HfVPd10 (C2/m)

This crystal was modelled from VPd5 (Cmmm; itself a constructed crystal) by replacing 50% of the V by Ta in an ordered pattern, then replacing Ta by Hf.

VASP relaxed the cell in r2SCAN, with PBE PAW potentials (V_sv, Pd, Hf_pv), a 500 eV cutoff, Gaussian smearing of 0.1 eV. A copy was also relaxed with PBEsol (VASP), the machine-learned potential PET-OMat-S and BEEF-vdW (VASP).

Computing times, on virtual CPUs of a shared Intel Xeon server
Method | k-points | One run
r2SCAN (VASP) | 6×6×5 | not given
r2SCAN (GPAW) | 6×6×5 | 18 min on 8 CPUs
PBEsol (VASP) | 6×6×5 | not given
BEEF-vdW (VASP) | 6×6×5 | not given
PET-OMat-S | n/a | under 1 s on 1 CPU
PBEsol+DMFT (w2dynamics) | 6×6×6 | not given
One run is the wall time to compute the 12-atom cell from scratch, at fixed geometry with those k-points, plus any analysis of its bands, orbitals and charges, which differs between methods. DMFT's k-points and times are for primitive cells, which can have fewer atoms, and one run covers its bands and all the iterations of its loop.

BEEF-vdW is a GGA with nonlocal correlation for dispersion forces, fitted with surface chemistry in mind. The density of states is a broadened average over interpolated bands, and can be 20% or more from the value at the Fermi level itself. The spins were started parallel, and another order may lie lower.

data_HfVPd10
_symmetry_space_group_name_H-M 'C2/m'
_symmetry_Int_Tables_number 12
_cell_length_a 7.893
_cell_length_b 7.924
_cell_length_c 6.113
_cell_angle_alpha 90
_cell_angle_beta 108.75
_cell_angle_gamma 90
loop_
_atom_site_label
_atom_site_fract_x
_atom_site_fract_y
_atom_site_fract_z
Hf1 0 0 0
V1 0 0.5 0
Pd1 0.25 0.25 0
Pd2 0.173 0 0.6733
Pd3 0.3348 0 0.318
Pd4 0.0823 0.253 0.3283

At 0 K, PET-OMat-S finds no imaginary vibration at the zone centre.

Property | r2SCAN | PBEsol | PET-OMat-S | BEEF-vdW
Formation energy (eV/atom) | −0.423 | −0.424 | −0.431 | n/a
Spin moment per atom (μB) | 0.00 | 0.06 | n/a | 0.12
Volume per atom (Å³) | 15.08 | 14.71 | 15.42 | n/a
Bulk modulus (GPa) | n/a | n/a | 166 | n/a
Density of states within 0.4 eV of E_F (states/eV per atom) | 0.80 | 0.83 | n/a | 0.86

It has no band gap in r2SCAN, and the states at the Fermi level are mainly Pd d and V d. In GPAW, r2SCAN converged to another spin state. The hybrid HSE06 in the program VASP has no result, as it failed a test of convergence. Dynamical mean-field theory (PBEsol+DMFT in w2dynamics; U = 5.1 eV and J = 0.7 eV on Pd d; U = 4.9 eV and J = 0.64 eV on V d) describes the paramagnet at 600 K. Such results depend on U and J. The paramagnet is a metal whose quasiparticles are damped, so its mass enhancement is rough. It has a mass enhancement of 1.8 and unscreened d moments of up to 1.4 μB.